Relaxed structures from a DFT study of interstitial Ni at the threading screw (c-type) dislocation in GaN (P63mc)

They can include metastable forms and reference structures, such as a clean host or a free molecule. Learned potentials proposed many of the starting structures, and made any amorphous part.

The defect in the dipole's cell (Ga336N336Ni), relaxed in r2SCAN:
673
Lattice="17.5781 -19.2567 2.5678 20.6375 19.2567 -2.5087 0 0 10.3674" pbc="T T T"
N 16.96 10.533 -1.355
N 15.373 13.303 -1.432
N 23.306 10.567 -1.289
N 24.89 13.337 -1.288
N 20.134 10.549 -1.246
N 18.545 13.309 -1.218
N 21.719 13.325 -1.173
N 20.115 16.085 -0.987
N 23.291 16.097 -1.008
Ga 13.743 8.697 -0.93
Ga 26.497 8.757 -0.839
Ga 15.338 11.455 -0.827
Ga 15.334 5.948 -0.659
Ga 16.931 8.702 -0.69
Ga 24.912 11.49 -0.715
Ga 24.893 6 -0.61
Ga 20.123 8.717 -0.59
Ga 23.313 8.735 -0.638
Ga 18.528 11.457 -0.635
Ga 21.721 11.474 -0.597
Ga 16.928 14.211 -0.62
Ga 18.527 5.963 -0.498
Ga 21.713 5.981 -0.48
Ga 20.122 14.215 -0.487
Ga 23.315 14.228 -0.517
N 4.253 3.242 -0.267
Ga 16.94 3.211 -0.317
Ga 20.122 3.224 -0.254
Ga 23.288 3.243 -0.295
Ga 18.511 16.966 -0.303
Ga 21.701 16.968 -0.255
N 32.808 3.145 -0.092
Ga 12.193 0.46 0.022
Ga 15.378 0.465 -0.001
Ga 18.559 0.468 0.019
Ga 21.728 0.48 0.039
Ga 24.873 0.509 0.032
N 7.496 3.23 0.049
N 9.26 0.388 0.232
Ga 2.638 2.288 0.21
Ga 17.002 -2.286 0.332
Ga 34.445 2.245 0.325
Ga 5.829 2.286 0.341
Ga 23.374 -2.267 0.394
N 28.239 -3.162 0.469
Ga 13.821 -2.284 0.489
N 9.049 5.949 0.493
N 31.176 5.984 0.55
Ga 26.553 -2.236 0.615
N 10.614 8.701 0.683
Ga 24.974 -5.019 0.779
N 8.944 -3.143 0.782
N 10.735 3.212 0.803
Ga 32.827 5 0.85
N 29.642 8.75 0.791
N 7.427 -5.92 0.934
Ga 12.241 -5.021 0.92
Ga 10.631 -2.242 0.943
Ga 9.048 2.383 0.866
Ni 31.007 2.94 0.946
Ga 7.391 5.031 0.863
N 12.215 5.942 0.965
N 27.978 6.058 1.027
N 13.785 8.693 1.026
Ga 26.563 -7.786 1.068
N 31.36 -3.147 1.078
N 29.238 3.394 1.149
Ga 8.981 7.777 1.139
N 26.446 8.774 1.114
N 15.383 11.437 1.126
Ga 10.648 -7.765 1.166
Ga 28.148 -4.999 1.166
N 24.882 11.514 1.238
N 5.812 -3.161 1.313
N 15.361 5.917 1.298
N 24.864 5.975 1.343
N 16.954 8.683 1.264
N 23.293 8.731 1.315
N 18.548 11.455 1.316
N 16.979 14.209 1.33
Ga 29.734 -7.79 1.423
Ga 9.061 -4.98 1.375
N 13.791 3.134 1.439
N 26.372 3.197 1.446
Ga 10.577 5.022 1.384
N 20.125 8.704 1.363
N 21.715 11.482 1.356
N 23.303 14.259 1.436
Ga 7.472 -7.761 1.525
N 34.514 -3.165 1.453
Ga 29.735 -2.168 1.503
Ga 29.611 5.21 1.548
N 18.536 5.932 1.456
N 21.706 5.952 1.473
Ga 12.156 7.784 1.526
N 20.137 14.234 1.465
Ga 31.32 -5.025 1.632
N 16.957 3.164 1.639
Ga 28.07 7.878 1.622
Ga 13.75 10.533 1.625
N 18.56 16.994 1.649
N 7.16 -0.373 1.656
N 32.826 -0.322 1.742
N 28.21 0.394 1.74
N 20.127 3.18 1.701
N 23.279 3.191 1.661
Ga 26.503 10.6 1.749
N 21.719 17.004 1.698
Ga 5.872 -5.025 1.79
N 1.021 -0.406 1.819
N 4.163 -0.389 1.79
N 36.058 -0.4 1.847
Ga 15.337 7.779 1.832
Ga 15.364 13.255 1.797
Ga 7.396 -2.252 1.888
Ga 13.742 5.024 1.866
Ga 26.481 5.08 1.912
Ga 24.905 7.83 1.897
Ga 16.942 10.524 1.875
Ga 23.321 10.57 1.942
Ga 24.921 13.332 1.942
N 29.546 -0.208 2.021
N 12.245 0.286 1.978
N 15.407 0.393 1.955
N 18.579 0.416 1.975
N 21.761 0.425 1.997
N 24.959 0.421 1.997
Ga 18.532 7.789 2.001
Ga 21.721 7.808 2.023
Ga 20.133 10.544 1.984
Ga 18.545 13.276 2.007
Ga 32.886 -2.264 2.057
Ga 12.223 2.216 2.053
Ga 27.959 2.303 2.054
Ga 16.936 5.039 2.104
Ga 23.307 5.067 2.132
Ga 21.73 13.304 2.057
N 18.618 -16.022 2.225
Ga 4.247 -2.277 2.176
N 2.623 2.353 2.164
Ga 20.125 5.051 2.184
Ga 20.133 16.04 2.24
Ga 23.323 16.062 2.22
N 15.403 -16.04 2.269
N 17.011 -2.338 2.287
N 20.201 -2.328 2.273
Ga 8.803 0.342 2.303
Ga 15.369 2.285 2.323
N 5.806 2.379 2.289
N 34.426 2.387 2.287
N 13.834 -2.362 2.44
N 23.403 -2.325 2.353
Ga 31.303 0.752 2.45
Ga 18.544 2.297 2.413
Ga 21.715 2.308 2.429
Ga 24.868 2.32 2.356
N 16.992 -13.291 2.488
N 20.21 -13.283 2.496
N 18.608 -5.073 2.49
N 21.806 -5.065 2.536
N 18.603 -10.55 2.602
N 17.005 -7.815 2.635
N 20.208 -7.808 2.616
N 15.415 -5.081 2.592
N 26.633 -2.346 2.594
Ga 2.6 0.463 2.565
Ga 5.716 0.475 2.573
Ga 34.466 0.473 2.582
Ga 37.651 0.456 2.619
N 13.76 -13.304 2.655
N 23.424 -13.289 2.68
N 15.394 -10.557 2.689
N 21.812 -10.546 2.676
N 23.409 -7.803 2.749
N 25.003 -5.054 2.734
Ga 16.997 -0.456 2.71
Ga 20.171 -0.449 2.719
Ga 17.023 -16.98 2.766
N 13.809 -7.814 2.808
Ga 13.84 -0.46 2.758
Ga 23.356 -0.438 2.755
Ga 26.557 -0.443 2.782
N 8.963 2.267 2.822
N 31.152 2.634 2.811
N 7.42 5.058 2.816
N 32.85 5.145 2.812
N 25.012 -10.553 2.907
N 12.192 -10.532 2.937
N 12.23 -5.089 2.872
N 10.678 -2.422 2.903
Ga 18.603 -14.221 3.04
N 26.597 -7.802 3.023
Ga 18.609 -3.204 2.987
Ga 21.794 -3.194 3.023
Ga 4.204 3.213 2.959
Ga 15.405 -14.235 3.103
Ga 21.791 -14.22 3.133
N 10.607 -7.764 3.123
N 28.198 -5.062 3.122
Ga 15.44 -3.211 3.075
Ga 10.713 -0.535 3.108
N 9.026 7.762 3.097
Ga 17.011 -11.474 3.233
Ga 20.198 -11.466 3.231
Ga 17.023 -5.963 3.21
Ga 20.203 -5.954 3.185
Ga 24.99 -3.175 3.192
Ga 32.896 3.274 3.224
Ga 15.426 -8.723 3.349
Ga 18.61 -8.715 3.256
Ga 21.793 -8.709 3.318
Ga 23.385 -5.946 3.308
N 9.009 -4.987 3.336
Ga 7.377 3.178 3.261
N 10.623 4.967 3.346
Ga 13.818 -11.476 3.398
Ga 23.381 -11.469 3.393
N 29.779 -7.802 3.379
Ga 13.851 -5.973 3.395
Ga 12.3 -3.239 3.372
N 29.916 -2.439 3.448
Ga 24.97 -8.714 3.528
N 7.426 -7.743 3.482
N 29.601 5.159 3.471
N 12.198 7.746 3.484
Ga 12.237 -8.698 3.592
Ga 26.554 -5.954 3.589
N 31.408 -5.085 3.581
N 28.043 7.846 3.576
N 13.786 10.517 3.581
Ga 10.645 -11.443 3.73
Ga 10.654 -5.927 3.743
N 5.842 -4.974 3.748
Ga 28.19 -3.227 3.676
Ga 8.975 5.922 3.718
N 26.476 10.589 3.703
N 15.383 13.277 3.75
N 7.43 -2.169 3.846
N 13.79 4.981 3.824
Ga 31.299 5.995 3.787
N 15.371 7.756 3.788
N 16.965 10.521 3.828
Ga 9.058 -8.675 3.937
Ga 28.145 -8.717 3.852
N 26.452 5.064 3.868
N 24.884 7.815 3.851
Ga 10.567 8.692 3.911
N 20.143 10.538 3.936
N 23.309 10.565 3.895
N 24.893 13.338 3.897
Ga 29.746 -5.97 4
Ga 9.079 -3.161 3.986
N 33.005 -2.287 3.989
N 12.238 2.173 3.998
N 27.937 2.291 3.966
Ga 10.561 3.135 3.996
Ga 29.598 3.299 3.991
N 18.547 7.772 3.954
N 21.719 7.791 3.976
Ga 29.695 8.744 4.017
N 18.568 13.277 3.959
N 21.728 13.317 4.01
N 4.258 -2.23 4.131
Ga 29.776 -0.615 4.054
N 16.959 5.007 4.058
N 20.131 5.024 4.137
N 23.295 5.042 4.085
Ga 7.475 -5.918 4.162
Ga 12.148 5.927 4.193
N 20.137 16.067 4.194
N 23.3 16.093 4.176
Ga 31.391 -3.296 4.322
N 15.376 2.244 4.277
N 24.858 2.29 4.307
Ga 28.07 6.037 4.285
Ga 13.743 8.69 4.255
Ga 26.498 8.761 4.349
N 18.548 2.262 4.367
N 21.713 2.274 4.382
Ga 15.342 11.436 4.358
Ga 5.896 -3.17 4.538
N 2.657 0.504 4.517
N 5.855 0.537 4.505
N 31.386 0.462 4.514
N 34.552 0.505 4.526
Ga 15.335 5.945 4.525
Ga 16.933 8.694 4.494
Ga 23.315 8.734 4.546
Ga 18.539 11.437 4.549
Ga 24.913 11.491 4.47
N 37.697 0.496 4.572
Ga 24.902 6 4.57
Ga 20.128 8.71 4.595
Ga 21.725 11.468 4.587
Ga 16.956 14.156 4.563
N 17.01 -16.912 4.72
Ga 34.542 -3.249 4.667
N 13.773 -0.51 4.714
N 16.972 -0.492 4.664
N 20.153 -0.484 4.673
N 23.312 -0.479 4.708
N 26.407 -0.486 4.737
Ga 13.735 3.197 4.662
Ga 26.473 3.275 4.692
Ga 18.53 5.96 4.686
Ga 21.718 5.978 4.704
Ga 20.131 14.201 4.696
Ga 23.319 14.226 4.667
N 18.595 -3.227 4.941
Ga 32.963 -0.527 4.884
Ga 7.508 -0.402 4.896
N 4.261 3.244 4.915
Ga 16.942 3.21 4.867
Ga 20.128 3.224 4.932
Ga 23.301 3.246 4.893
Ga 18.535 16.933 4.879
Ga 21.712 16.961 4.928
N 18.605 -14.17 4.994
N 15.39 -3.231 5.031
N 21.798 -3.224 4.979
Ga 1.069 -0.461 5.048
Ga 4.263 -0.448 5.024
Ga 28.019 0.523 4.95
N 15.406 -14.163 5.057
N 21.8 -14.166 5.086
N 20.208 -5.964 5.139
Ga 36.109 -0.477 5.076
N 10.463 -0.405 5.087
N 17.005 -11.436 5.186
N 20.206 -11.436 5.184
N 18.607 -8.701 5.209
N 17.003 -5.965 5.164
N 25.005 -3.223 5.151
Ga 12.194 0.461 5.206
Ga 15.379 0.466 5.183
Ga 18.561 0.468 5.203
Ga 21.731 0.48 5.223
Ga 24.88 0.509 5.213
N 7.499 3.231 5.232
N 32.908 3.262 5.165
N 23.407 -11.451 5.346
N 15.404 -8.696 5.303
N 21.81 -8.705 5.272
N 23.411 -5.967 5.264
N 12.165 -3.204 5.335
N 13.806 -11.418 5.351
N 13.794 -5.958 5.351
N 9.263 0.39 5.415
Ga 2.647 2.289 5.392
Ga 15.423 -16.048 5.483
Ga 18.607 -16.047 5.45
N 12.197 -8.688 5.548
N 25.007 -8.724 5.484
N 26.604 -5.974 5.548
Ga 17.003 -2.284 5.516
Ga 20.189 -2.28 5.501
Ga 5.834 2.287 5.524
Ga 34.529 2.263 5.488
N 28.218 -3.213 5.63
Ga 23.374 -2.266 5.579
Ga 17.015 -13.298 5.716
Ga 20.194 -13.295 5.725
N 10.602 -11.43 5.688
N 10.588 -5.927 5.702
Ga 18.608 -5.034 5.72
Ga 13.822 -2.282 5.673
Ga 31.37 2.223 5.706
N 9.05 5.947 5.677
N 31.239 5.978 5.745
Ga 18.607 -10.543 5.831
N 28.191 -8.736 5.81
Ga 20.202 -7.788 5.846
Ga 15.424 -5.036 5.823
Ga 21.792 -5.031 5.765
Ga 26.551 -2.247 5.795
Ga 13.845 -13.275 5.874
Ga 23.375 -13.304 5.906
Ga 15.428 -10.536 5.918
Ga 21.791 -10.544 5.905
N 9.014 -8.681 5.893
Ga 17.018 -7.787 5.865
N 10.614 8.696 5.867
Ga 13.834 -7.783 6.039
Ga 23.385 -7.79 5.978
N 29.784 -5.971 5.957
Ga 24.971 -5.025 5.962
N 8.946 -3.141 5.965
N 10.738 3.212 5.987
N 29.678 3.191 5.967
Ga 7.392 5.03 6.047
Ga 32.896 5.047 6.031
N 29.656 8.737 5.974
Ga 24.973 -10.559 6.134
N 7.427 -5.915 6.118
Ga 12.242 -5.018 6.104
Ga 10.633 -2.241 6.127
Ga 9.05 2.384 6.051
N 12.217 5.94 6.149
Ga 12.242 -10.526 6.166
N 28.071 5.968 6.231
N 13.786 8.688 6.21
Ga 26.558 -7.797 6.25
Ga 28.133 -5.037 6.345
N 31.385 -3.202 6.254
Ga 8.981 7.775 6.323
N 26.478 8.739 6.302
N 15.387 11.424 6.311
Ga 10.649 -7.758 6.35
N 16.958 8.677 6.448
N 24.893 11.501 6.424
N 5.815 -3.16 6.496
N 15.364 5.914 6.482
N 24.901 5.954 6.526
N 20.134 8.697 6.548
N 23.307 8.72 6.5
N 18.555 11.442 6.502
N 21.722 11.476 6.54
N 16.992 14.176 6.516
Ga 29.733 -7.804 6.607
Ga 9.061 -4.977 6.559
N 34.579 -3.252 6.617
Ga 29.686 -2.316 6.642
N 13.794 3.133 6.623
N 26.534 3.17 6.643
Ga 10.578 5.021 6.569
Ga 29.721 5.003 6.612
N 18.544 5.928 6.641
N 20.141 14.226 6.649
N 23.308 14.254 6.621
Ga 7.471 -7.756 6.71
N 21.723 5.944 6.658
Ga 12.157 7.781 6.71
Ga 31.326 -5.064 6.819
N 33.053 -0.564 6.816
N 7.165 -0.372 6.841
N 16.964 3.162 6.824
N 23.33 3.185 6.847
Ga 28.11 7.82 6.797
Ga 13.75 10.527 6.809
N 18.557 16.976 6.835
N 28.245 0.389 6.903
N 20.146 3.177 6.886
Ga 26.516 10.578 6.93
N 21.718 17 6.883
Ga 5.873 -5.024 6.974
N 1.044 -0.416 7.002
N 4.173 -0.39 6.973
N 36.111 -0.438 7.033
Ga 15.339 7.777 7.017
Ga 15.367 13.242 6.983
Ga 7.398 -2.251 7.071
N 15.409 0.392 7.139
Ga 13.744 5.023 7.05
Ga 26.526 5.058 7.098
Ga 24.922 7.815 7.079
Ga 16.946 10.518 7.059
Ga 23.328 10.562 7.126
Ga 24.925 13.325 7.125
Ga 32.966 -2.413 7.23
N 29.493 -0.379 7.169
N 12.247 0.286 7.161
N 18.583 0.417 7.159
N 21.77 0.425 7.18
N 24.973 0.416 7.173
Ga 12.225 2.216 7.238
Ga 28.221 2.325 7.163
Ga 18.536 7.786 7.185
Ga 21.731 7.802 7.208
Ga 20.139 10.537 7.17
Ga 18.553 13.263 7.196
Ga 21.734 13.3 7.241
N 2.644 2.351 7.348
Ga 16.94 5.038 7.288
Ga 23.329 5.061 7.316
N 15.449 -16.01 7.435
N 18.636 -16.015 7.403
Ga 4.252 -2.277 7.36
Ga 31.428 0.17 7.408
N 34.604 2.308 7.439
Ga 20.135 5.049 7.368
Ga 20.134 16.035 7.425
Ga 23.323 16.059 7.404
N 17.012 -2.337 7.471
N 20.203 -2.326 7.456
N 23.404 -2.321 7.537
Ga 8.806 0.343 7.487
Ga 15.373 2.285 7.507
Ga 24.944 2.315 7.519
N 5.815 2.38 7.474
N 13.834 -2.362 7.624
N 31.682 2.061 7.593
Ga 18.554 2.298 7.596
Ga 21.743 2.308 7.61
N 17.012 -13.281 7.672
N 20.218 -13.28 7.68
N 18.61 -5.07 7.674
N 21.806 -5.063 7.72
Ga 2.611 0.462 7.749
N 13.81 -13.268 7.835
N 18.609 -10.545 7.785
N 17.009 -7.809 7.818
N 20.21 -7.806 7.799
N 15.416 -5.08 7.776
N 26.636 -2.342 7.773
Ga 34.512 0.404 7.762
Ga 37.677 0.445 7.799
Ga 5.721 0.475 7.757
Ga 17.047 -16.972 7.941
N 23.426 -13.29 7.863
N 15.406 -10.543 7.873
N 21.814 -10.545 7.86
N 23.408 -7.803 7.933
N 25.001 -5.054 7.917
Ga 13.841 -0.46 7.942
Ga 17 -0.455 7.894
Ga 20.176 -0.446 7.903
Ga 23.365 -0.432 7.939
N 13.811 -7.813 7.993
Ga 26.568 -0.431 7.957
N 8.967 2.269 8.007
N 7.422 5.06 8
N 32.846 5.067 7.992
N 25.011 -10.557 8.09
N 12.199 -10.531 8.124
N 12.23 -5.089 8.056
N 10.678 -2.422 8.087
Ga 4.215 3.214 8.144
Ga 18.615 -14.219 8.224
N 26.591 -7.815 8.206
Ga 18.611 -3.202 8.17
Ga 21.796 -3.191 8.207
Ga 33.079 3.194 8.249
Ga 15.431 -14.223 8.289
Ga 21.796 -14.22 8.317
N 10.608 -7.767 8.307
N 28.177 -5.103 8.303
Ga 15.44 -3.21 8.259
Ga 10.714 -0.536 8.292
N 9.028 7.766 8.281
Ga 17.019 -11.467 8.416
Ga 20.202 -11.464 8.415
Ga 18.612 -8.711 8.44
Ga 17.025 -5.96 8.394
Ga 20.204 -5.952 8.369
Ga 24.99 -3.171 8.372
Ga 7.381 3.18 8.446
Ga 15.431 -8.715 8.534
Ga 21.793 -8.708 8.502
Ga 23.383 -5.945 8.492
N 9.009 -4.989 8.52
N 10.623 4.969 8.53
Ga 13.834 -11.459 8.583
Ga 23.381 -11.471 8.577
N 29.778 -7.814 8.563
Ga 13.851 -5.972 8.579
Ga 12.3 -3.239 8.556
N 29.874 -2.584 8.573
N 29.568 5.027 8.601
Ga 24.965 -8.721 8.713
N 7.431 -7.75 8.666
N 12.199 7.75 8.668
Ga 12.238 -8.699 8.777
Ga 26.538 -5.974 8.779
N 31.41 -5.116 8.769
N 28.047 7.831 8.75
N 13.785 10.526 8.765
Ga 10.653 -11.458 8.921
Ga 10.654 -5.929 8.927
N 5.843 -4.977 8.932
Ga 28.149 -3.281 8.874
Ga 8.977 5.925 8.902
N 26.477 10.583 8.884
Ga 28.143 -8.722 9.037
N 7.429 -2.17 9.03
N 13.789 4.983 9.007
Ga 31.253 5.923 8.953
N 15.37 7.76 8.972
N 24.884 7.811 9.033
Ga 9.061 -8.686 9.12
N 27.922 2.267 9.132
N 26.438 5.048 9.054
N 18.545 7.777 9.137
Ga 10.568 8.698 9.095
Ga 29.741 -5.983 9.184
Ga 9.078 -3.162 9.17
N 33.023 -2.377 9.181
Ga 29.646 -0.79 9.156
N 12.237 2.173 9.182
Ga 10.561 3.136 9.179
N 16.957 5.009 9.241
N 21.716 7.795 9.16
Ga 29.696 8.73 9.202
Ga 7.476 -5.924 9.345
N 4.256 -2.231 9.315
N 20.127 5.026 9.321
N 23.289 5.04 9.269
N 31.377 -0.026 9.359
Ga 31.215 1.826 9.439
Ga 12.148 5.93 9.377
Ga 28.056 6.03 9.44
Ga 31.377 -3.32 9.506
N 15.374 2.244 9.46
N 18.545 2.262 9.549
N 24.829 2.272 9.467
N 21.704 2.272 9.562
Ga 29.38 3.387 9.615
Ga 5.895 -3.172 9.722
N 2.648 0.503 9.702
N 5.85 0.537 9.69
N 34.491 0.453 9.722
N 16.971 -0.493 9.848
N 37.678 0.489 9.755
Ga 13.735 3.198 9.845
N 17.066 -16.924 9.897
Ga 34.552 -3.284 9.864
N 13.772 -0.511 9.898
N 20.151 -0.485 9.857
N 23.308 -0.481 9.892
N 26.401 -0.477 9.918
Ga 26.422 3.255 9.861
N 18.594 -3.228 10.125
Ga 32.949 -0.618 10.139
Ga 7.505 -0.403 10.08
N 15.412 -14.181 10.248
N 18.61 -14.171 10.18
N 15.388 -3.234 10.215
N 21.798 -3.224 10.163
Ga 1.058 -0.462 10.231
Ga 4.258 -0.448 10.208
Ga 28.029 0.502 10.154
N 21.804 -14.164 10.27
N 17.001 -5.968 10.348
N 20.207 -5.964 10.323
N 25.009 -3.218 10.333
Ga 36.09 -0.486 10.255
N 10.461 -0.406 10.271
N 17.004 -11.439 10.37
N 20.207 -11.435 10.368
N 18.606 -8.702 10.393
N 23.414 -5.964 10.448
N 13.799 -11.445 10.539
N 23.408 -11.448 10.531
N 15.4 -8.705 10.488
N 21.811 -8.704 10.456
N 13.792 -5.965 10.536
N 12.164 -3.206 10.519
Ga 18.635 -16.049 10.637
Ga 15.504 -16.067 10.68
N 12.192 -8.706 10.734
N 25.011 -8.719 10.67
N 26.613 -5.958 10.738
Ga 20.188 -2.281 10.684
Ga 17.017 -13.299 10.901
Ga 20.198 -13.293 10.91
N 10.596 -11.48 10.879
N 10.588 -5.933 10.886
Ga 18.606 -5.036 10.904
Ga 21.793 -5.031 10.949
Ga 18.606 -10.543 11.016
N 28.193 -8.729 10.994
Ga 17.015 -7.792 11.049
Ga 20.201 -7.788 11.03
Ga 15.422 -5.039 11.007
Ga 13.834 -13.304 11.066
Ga 23.377 -13.301 11.091
Ga 15.421 -10.548 11.103
Ga 21.791 -10.542 11.089
N 9.016 -8.694 11.076
N 29.785 -5.953 11.141
Ga 13.829 -7.792 11.223
Ga 23.386 -7.787 11.162
Ga 24.975 -10.555 11.319
Ga 12.231 -10.55 11.349
